Relaxed structures: Pnma Sb2S3(100) on R-3m Cs2O(0001)

4 cells of Sb2S3(100) on 11 of Cs2O(0001), with [001] along [41-50]; the film is strained by +0.3% and −4.8% in the plane and +2.4% along its normal. The learned potential PET-MAD placed the film on the substrate, for up to three pairs of terminations. DFT then relaxed up to 6 Å on each side of the interface, with the rest of the substrate held and the rest of the film rigid, and the same atoms of each slab alone.

The interface (66 Cs, 33 O, 96 S and 64 Sb atoms), relaxed in r2SCAN+rVV10:
259
Lattice="-2.0773 10.7941 0 -14.5413 -3.598 0 0 0 56" pbc="T T F"
Cs -14.536 -3.596 7.532
Cs -12.458 0.002 7.532
Cs -8.304 0.002 7.532
Cs -4.149 0.002 7.532
Cs -14.536 3.6 7.532
Cs -10.381 3.6 7.532
Cs -6.226 3.6 7.532
Cs -2.072 3.6 7.532
Cs -12.458 7.198 7.532
Cs -8.304 7.198 7.532
Cs -4.149 7.198 7.532
O -14.543 -1.184 9.082
O -10.388 -1.184 9.082
O -6.233 -1.184 9.082
O -12.465 2.414 9.082
O -8.311 2.414 9.082
O -4.156 2.414 9.082
O -14.543 6.012 9.082
O -10.388 6.012 9.082
O -6.233 6.012 9.082
O -2.079 6.012 9.082
O -4.156 9.61 9.082
Cs -12.457 -2.397 10.549
Cs -14.534 1.201 10.549
Cs -10.379 1.201 10.549
Cs -6.225 1.201 10.549
Cs -2.07 1.201 10.549
Cs -12.457 4.799 10.549
Cs -8.302 4.799 10.549
Cs -4.147 4.799 10.549
Cs -10.379 8.397 10.549
Cs -6.225 8.397 10.549
Cs -2.07 8.397 10.549
Cs -14.541 -1.199 13.864
Cs -10.387 -1.199 13.864
Cs -6.232 -1.199 13.864
Cs -12.464 2.399 13.864
Cs -8.309 2.399 13.864
Cs -4.155 2.399 13.864
Cs -14.541 5.997 13.864
Cs -10.387 5.997 13.864
Cs -6.232 5.997 13.864
Cs -2.077 5.997 13.864
Cs -4.155 9.595 13.864
O -12.464 -2.399 15.381
O -14.541 1.199 15.381
O -10.387 1.199 15.381
O -6.232 1.199 15.381
O -2.077 1.199 15.381
O -12.464 4.797 15.381
O -8.309 4.797 15.381
O -4.155 4.797 15.381
O -10.387 8.395 15.381
O -6.232 8.395 15.381
O -2.077 8.395 15.381
Cs -12.464 0 16.898
Cs -8.309 0 16.898
Cs -4.155 0 16.898
Cs 0 0 16.898
Cs -14.541 3.598 16.898
Cs -10.387 3.598 16.898
Cs -6.232 3.598 16.898
Cs -2.077 3.598 16.898
Cs -12.464 7.196 16.898
Cs -8.309 7.196 16.898
Cs -4.155 7.196 16.898
Cs -14.534 1.065 20.111
Cs -4.165 4.765 20.088
Cs -12.435 4.916 20.094
Cs -8.28 4.869 20.106
Cs -2.092 8.529 20.103
Cs -10.395 1.054 20.173
Cs -6.251 1.104 20.221
Cs -2.097 1.125 20.246
Cs -6.295 8.493 20.177
Cs -12.486 -2.434 20.289
Cs -10.435 8.408 20.258
O -14.526 3.585 21.287
O -10.356 3.559 21.357
O -4.155 7.256 21.395
O -6.22 3.565 21.504
O -2.087 3.54 21.572
O -8.33 7.255 21.629
O -12.486 -0.075 21.74
O -8.343 -0.044 21.735
O -4.197 0.016 21.78
O -0.043 0.029 21.795
O -12.51 7.217 21.763
Cs -12.505 2.453 22.949
Cs -2.079 6.04 22.939
Cs -8.345 2.465 23.049
Cs -6.185 6.057 23.084
Cs -4.154 2.435 23.178
Cs -14.573 5.852 23.242
Cs -10.372 5.937 23.196
Cs -14.561 -1.216 23.312
Cs -4.191 9.508 23.303
Cs -10.414 -1.233 23.39
Cs -6.272 -1.246 23.374
S -14.649 2.724 25.917
S -3.843 5.392 25.922
S -11.005 3.617 25.968
S -7.462 4.504 25.976
S -6.253 7.861 26.596
S -2.569 8.695 26.626
Sb -12.469 1.484 26.698
Sb -1.585 4.212 26.698
S -13.46 6.036 26.706
S -9.871 6.99 26.687
Sb -8.858 2.389 26.783
Sb -5.248 3.325 26.758
S -13.915 -0.562 27.846
Sb -7.748 6.267 27.835
Sb -4.125 7.116 27.81
S -10.277 0.288 27.912
S -2.987 2.126 27.876
Sb -14.998 4.368 27.856
Sb -11.357 5.32 27.877
S -6.628 1.171 27.954
Sb -11.651 -2.301 28.803
Sb -8.019 -1.359 28.812
Sb -4.365 -0.467 28.793
Sb -0.727 0.398 28.788
S -12.725 2.57 28.93
S -1.852 5.306 28.904
S -9.088 3.435 29.015
S -5.486 4.355 28.988
S -15.21 6.725 29.843
S -7.924 8.563 29.833
S -4.274 9.43 29.82
S -11.594 7.647 29.852
Sb -14.177 0.473 30.142
Sb -10.549 1.357 30.192
Sb -6.906 2.249 30.21
Sb -3.268 3.158 30.158
S -11.971 -0.844 30.83
S -4.612 0.961 30.838
S -1.008 1.864 30.805
S -8.31 0.048 30.867
S -14.767 4.092 31.873
S -11.131 4.991 31.873
S -7.496 5.891 31.873
S -3.861 6.79 31.873
Sb -13.341 6.255 32.545
Sb -9.705 7.154 32.545
Sb -6.07 8.054 32.545
Sb -2.435 8.953 32.545
S -12.393 1.817 32.818
S -8.758 2.717 32.818
S -5.123 3.616 32.818
S -1.487 4.516 32.818
S -13.47 -3.289 33.732
S -9.835 -2.39 33.732
S -6.199 -1.49 33.732
S -2.564 -0.591 33.732
Sb -14.527 2.624 33.938
Sb -10.892 3.523 33.938
Sb -7.256 4.423 33.938
Sb -3.621 5.322 33.938
Sb -12.052 -0.656 34.63
Sb -8.417 0.244 34.63
Sb -4.782 1.143 34.63
Sb -1.146 2.042 34.63
S -13.111 5.271 34.819
S -9.476 6.17 34.819
S -5.84 7.07 34.819
S -2.205 7.969 34.819
S -14.182 0.146 35.753
S -10.546 1.046 35.753
S -6.911 1.946 35.753
S -3.276 2.845 35.753
Sb -15.322 6.529 36.008
Sb -11.687 7.428 36.008
Sb -8.051 8.328 36.008
Sb -4.416 9.227 36.008
S -11.813 -2.113 36.705
S -8.178 -1.213 36.705
S -4.542 -0.314 36.705
S -0.907 0.586 36.705
S -14.672 2.836 37.727
S -11.036 3.736 37.727
S -7.401 4.635 37.727
S -3.766 5.535 37.727
Sb -12.467 1.574 38.409
Sb -8.831 2.473 38.409
Sb -5.196 3.373 38.409
Sb -1.561 4.272 38.409
S -13.399 6.005 38.657
S -9.764 6.904 38.657
S -6.128 7.804 38.657
S -2.493 8.703 38.657
S -13.896 -0.581 39.61
S -10.261 0.318 39.61
S -6.626 1.218 39.61
S -2.99 2.117 39.61
Sb -14.903 4.308 39.786
Sb -11.268 5.207 39.786
Sb -7.633 6.107 39.786
Sb -3.997 7.006 39.786
Sb -11.671 -2.338 40.493
Sb -8.036 -1.438 40.493
Sb -4.401 -0.539 40.493
Sb -0.765 0.361 40.493
S -12.686 2.558 40.682
S -9.05 3.457 40.682
S -5.415 4.357 40.682
S -1.78 5.256 40.682
S -15.252 6.757 41.618
S -11.617 7.657 41.618
S -7.981 8.556 41.618
S -4.346 9.456 41.618
Sb -14.117 0.406 41.883
Sb -10.482 1.306 41.883
Sb -6.847 2.205 41.883
Sb -3.211 3.105 41.883
S -11.908 -0.86 42.548
S -8.273 0.039 42.548
S -4.638 0.939 42.548
S -1.002 1.839 42.548
S -14.764 4.075 43.567
S -11.129 4.974 43.567
S -7.493 5.874 43.567
S -3.858 6.773 43.567
Sb -13.355 6.266 44.283
Sb -9.72 7.165 44.283
Sb -6.084 8.065 44.283
Sb -2.449 8.964 44.283
S -12.36 1.777 44.575
S -8.724 2.676 44.575
S -5.089 3.576 44.575
S -1.454 4.475 44.575
S -13.484 -3.322 45.475
S -9.849 -2.422 45.475
S -6.213 -1.523 45.475
S -2.578 -0.623 45.475
Sb -14.514 2.671 45.626
Sb -10.879 3.571 45.626
Sb -7.243 4.47 45.626
Sb -3.608 5.37 45.626
S -13.108 5.218 46.505
S -9.473 6.118 46.505
S -5.838 7.017 46.505
S -2.202 7.917 46.505
Sb -12.13 -0.49 46.554
Sb -8.494 0.41 46.554
Sb -4.859 1.309 46.554
Sb -1.224 2.209 46.554
S -14.232 0.202 47.741
S -10.597 1.101 47.741
S -6.962 2.001 47.741
S -3.326 2.9 47.741
Sb -15.337 6.538 47.725
Sb -11.702 7.438 47.725
Sb -8.066 8.337 47.725
Sb -4.431 9.237 47.725
S -11.819 -2.197 48.489
S -8.184 -1.297 48.489
S -4.549 -0.398 48.489
S -0.913 0.502 48.489

The strained slab of Pnma Sb2S3(100) alone (96 S and 64 Sb atoms), relaxed in r2SCAN+rVV10:
160
Lattice="-2.0773 10.7941 0 -14.5413 -3.598 0 0 0 35.84" pbc="T T F"
S -14.652 2.703 6.641
S -11.016 3.603 6.641
S -7.382 4.503 6.642
S -3.747 5.402 6.642
Sb -12.449 1.54 7.408
Sb -8.813 2.439 7.408
Sb -5.179 3.339 7.408
Sb -1.544 4.239 7.409
S -13.456 5.995 7.403
S -9.82 6.895 7.402
S -6.186 7.795 7.402
S -2.55 8.693 7.403
S -13.861 -0.674 8.629
S -10.225 0.224 8.629
S -6.59 1.123 8.629
S -2.955 2.024 8.63
Sb -14.981 4.389 8.574
Sb -11.345 5.289 8.574
Sb -7.71 6.19 8.574
Sb -4.076 7.089 8.575
Sb -11.618 -2.355 9.513
Sb -7.982 -1.455 9.513
Sb -4.346 -0.555 9.513
Sb -0.711 0.344 9.513
S -12.69 2.48 9.647
S -9.054 3.378 9.648
S -5.419 4.278 9.648
S -1.784 5.179 9.648
S -15.175 6.672 10.573
S -11.54 7.571 10.573
S -7.905 8.471 10.573
S -4.269 9.37 10.573
Sb -14.119 0.359 10.857
Sb -10.483 1.258 10.857
Sb -6.848 2.157 10.857
Sb -3.213 3.057 10.857
S -11.885 -0.93 11.558
S -8.25 -0.031 11.559
S -4.613 0.869 11.559
S -0.978 1.769 11.558
S -14.739 4.015 12.578
S -11.104 4.915 12.578
S -7.469 5.814 12.578
S -3.833 6.714 12.578
Sb -13.313 6.178 13.25
Sb -9.678 7.078 13.25
Sb -6.042 7.977 13.25
Sb -2.407 8.877 13.25
S -12.366 1.741 13.523
S -8.73 2.64 13.523
S -5.095 3.54 13.523
S -1.46 4.439 13.523
S -15.52 7.428 14.437
S -11.884 8.328 14.437
S -8.249 9.227 14.437
S -4.614 10.127 14.437
Sb -14.5 2.547 14.643
Sb -10.864 3.446 14.643
Sb -7.229 4.346 14.643
Sb -3.594 5.245 14.643
Sb -12.025 -0.733 15.335
Sb -8.389 0.167 15.335
Sb -4.754 1.066 15.335
Sb -1.119 1.966 15.335
S -13.083 5.194 15.524
S -9.448 6.093 15.524
S -5.813 6.993 15.524
S -2.177 7.892 15.524
S -14.154 0.07 16.458
S -10.519 0.969 16.458
S -6.884 1.869 16.458
S -3.248 2.768 16.458
Sb -15.294 6.452 16.713
Sb -11.659 7.351 16.713
Sb -8.024 8.251 16.713
Sb -4.388 9.15 16.713
S -11.785 -2.189 17.41
S -8.15 -1.29 17.41
S -4.515 -0.39 17.41
S -0.879 0.509 17.41
S -14.644 2.76 18.432
S -11.009 3.659 18.432
S -7.373 4.559 18.432
S -3.738 5.458 18.432
Sb -12.439 1.497 19.113
Sb -8.804 2.397 19.113
Sb -5.169 3.296 19.113
Sb -1.533 4.196 19.113
S -13.371 5.928 19.362
S -9.736 6.828 19.362
S -6.101 7.727 19.362
S -2.465 8.627 19.362
S -13.869 -0.658 20.315
S -10.233 0.241 20.315
S -6.598 1.141 20.315
S -2.963 2.04 20.315
Sb -14.876 4.231 20.491
Sb -11.241 5.13 20.491
Sb -7.605 6.03 20.491
Sb -3.97 6.929 20.491
Sb -11.644 -2.414 21.197
Sb -8.009 -1.515 21.197
Sb -4.373 -0.615 21.197
Sb -0.738 0.284 21.197
S -12.658 2.481 21.387
S -9.023 3.381 21.387
S -5.387 4.28 21.387
S -1.752 5.18 21.387
S -15.225 6.68 22.323
S -11.589 7.58 22.323
S -7.954 8.479 22.323
S -4.319 9.379 22.323
Sb -14.09 0.33 22.587
Sb -10.454 1.229 22.587
Sb -6.819 2.129 22.587
Sb -3.184 3.028 22.587
S -11.881 -0.937 23.253
S -8.245 -0.037 23.253
S -4.61 0.862 23.253
S -0.975 1.762 23.253
S -14.737 3.998 24.271
S -11.101 4.897 24.271
S -7.466 5.797 24.271
S -3.831 6.696 24.271
Sb -13.327 6.189 24.987
Sb -9.692 7.088 24.987
Sb -6.057 7.988 24.987
Sb -2.421 8.887 24.987
S -12.332 1.7 25.28
S -8.697 2.6 25.28
S -5.061 3.499 25.28
S -1.426 4.399 25.28
S -15.534 7.396 26.18
S -11.899 8.295 26.18
S -8.263 9.195 26.18
S -4.628 10.094 26.18
Sb -14.486 2.594 26.33
Sb -10.851 3.494 26.33
Sb -7.216 4.393 26.33
Sb -3.58 5.293 26.33
S -13.081 5.141 27.21
S -9.446 6.041 27.21
S -5.81 6.94 27.21
S -2.175 7.84 27.21
Sb -12.102 -0.567 27.258
Sb -8.467 0.333 27.258
Sb -4.831 1.232 27.258
Sb -1.196 2.132 27.258
S -14.205 0.125 28.445
S -10.569 1.025 28.445
S -6.934 1.924 28.445
S -3.299 2.824 28.445
Sb -15.309 6.461 28.43
Sb -11.674 7.361 28.43
Sb -8.039 8.26 28.43
Sb -4.404 9.16 28.43
S -11.792 -2.274 29.193
S -8.156 -1.374 29.193
S -4.521 -0.474 29.193
S -0.886 0.425 29.193
